Relaxed crystal structures

Re2FeB (P63/mmc), relaxed in r2SCAN:
{"group": "P6_3/mmc", "cell": {"a": 2.924, "c": 13.456}, "sites": [["B", "2a", 0, 0, 0], ["Re", "4f", "1/3", "2/3", 0.0954], ["Fe", "2d", "1/3", "2/3", 0.75]]}

FeIr2B (P63/mmc), relaxed in r2SCAN:
{"group": "P6_3/mmc", "cell": {"a": 2.778, "c": 14.427}, "sites": [["Fe", "2a", 0, 0, 0], ["Ir", "4f", "1/3", "2/3", 0.1483], ["B", "2b", 0, 0, 0.25]]}

FeRu2B (P63/mmc), relaxed in r2SCAN:
{"group": "P6_3/mmc", "cell": {"a": 2.795, "c": 13.804}, "sites": [["Fe", "2a", 0, 0, 0], ["Ru", "4f", "1/3", "2/3", 0.1467], ["B", "2b", 0, 0, 0.25]]}

Fe3Ir4B (P63/mmc), relaxed in r2SCAN:
{"group": "P6_3/mmc", "cell": {"a": 2.738, "c": 31.306}, "sites": [["Fe", "2a", 0, 0, 0], ["Ir", "4f", "1/3", "2/3", 0.0665], ["Fe", "4e", 0, 0, 0.1331], ["Ir", "4f", "2/3", "1/3", 0.2025], ["B", "2b", 0, 0, 0.25]]}

Fe3Ir5B2 (P4/mbm), relaxed in r2SCAN:
{"group": "P4/mbm", "cell": {"a": 9.344, "c": 2.865}, "sites": [["Fe", "2a", 0, 0, 0], ["Fe", "4g", 0.1783, 0.6783, 0], ["Ir", "2c", 0, 0.5, 0.5], ["Ir", "8j", 0.0714, 0.2136, 0.5], ["B", "4g", 0.6266, 0.1266, 0]]}

Re2FeB (P63/mmc), relaxed in r2SCAN:
{"group": "P6_3/mmc", "cell": {"a": 2.817, "c": 14.13}, "sites": [["Fe", "2a", 0, 0, 0], ["Re", "4f", "1/3", "2/3", 0.1466], ["B", "2b", 0, 0, 0.25]]}

TaFe2B4 (Immm), relaxed in r2SCAN:
{"group": "Immm", "cell": {"a": 3.184, "b": 12.677, "c": 2.993}, "sites": [["Ta", "2c", 0.5, 0.5, 0], ["Fe", "4g", 0, 0.1852, 0], ["B", "4g", 0, 0.3514, 0], ["B", "4h", 0, 0.4268, 0.5]]}
